Rb4CuSbBr3 (P-6m2)

This crystal was derived from Rb4CuAsBr3 (P-6m2; itself a randomly generated crystal) by replacing As by Sb.

PBE: plane-wave DFT (Quantum ESPRESSO), gave the structure
PET-OMat-S: machine-learned potential, relaxed for itself

Computing times, on virtual CPUs of a shared server
Method | k-points | One run
PBE (Quantum ESPRESSO) | 4×4×7 | 2.2 min on 8 CPUs
PET-OMat-S | n/a | under 1 s on 1 CPU
One run is the wall time to compute the 9-atom cell from scratch, at fixed geometry with those k-points, plus any analysis of its bands, orbitals and charges, which differs between methods.

A machine-learned potential finds that this structure, once disturbed, distorts and gains at least 39 meV per atom. The density of states is a broadened average over interpolated bands, and can be 20% or more from the value at the Fermi level itself. The formation energy's elemental references include the Br2 molecule.

The crystal is hexagonal (P-6m2). Its primitive cell in POSCAR format:
Rb4CuSbBr3
1.0
10.2677 0 0
-5.1339 8.8921 0
0 0 4.6836
Cu Sb Br Rb
1 1 3 4
Direct
0 0 0
0 0 0.5
0.5045 0.4955 0
0.5045 0.009 0
0.991 0.4955 0
0.3937 0.1968 0.5
0.3333 0.6667 0.5
0.8032 0.6063 0.5
0.8032 0.1968 0.5

At 0 K, PET-OMat-S finds it unstable, with imaginary vibration at the zone centre (down to 25i cm⁻¹).

Formation energy (eV/atom): PBE gives −1.100, PET-OMat-S gives −1.110
Volume per atom (Å³): PBE gives 47.51, PET-OMat-S gives 47.63
Density of states at E_F (states/eV per atom): PBE gives 0.29

It has no band gap in PBE, and the states at the Fermi level are mainly Sb p.